Relaxed surfaces of SnPt2Li2 (P-3m1)

Miller indices refer to the conventional cell with roughly a = 4.3 Å, c = 5.2 Å. A slab's termination, or an adsorbate's site, needn't be the most stable one. Unless it was free, the lattice is the bulk crystal's, which may come from another functional.

A (0001) slab (6 Li, 6 Pt and 3 Sn atoms), relaxed in r2SCAN+rVV10:
15
Lattice="4.5213 0 0 -2.2607 3.9156 0 0 0 28.4027" pbc="T T F"
Li 0 2.61 7.204
Pt 2.261 1.305 8.534
Sn 0 0 9.111
Pt 0 2.61 9.686
Li 2.261 1.305 11.059
Li 0 2.61 12.248
Pt 2.261 1.305 13.623
Sn 0 0 14.201
Pt 0 2.61 14.779
Li 2.261 1.305 16.155
Li 0 2.61 17.344
Pt 2.261 1.305 18.717
Sn 0 0 19.292
Pt 0 2.61 19.869
Li 2.261 1.305 21.199
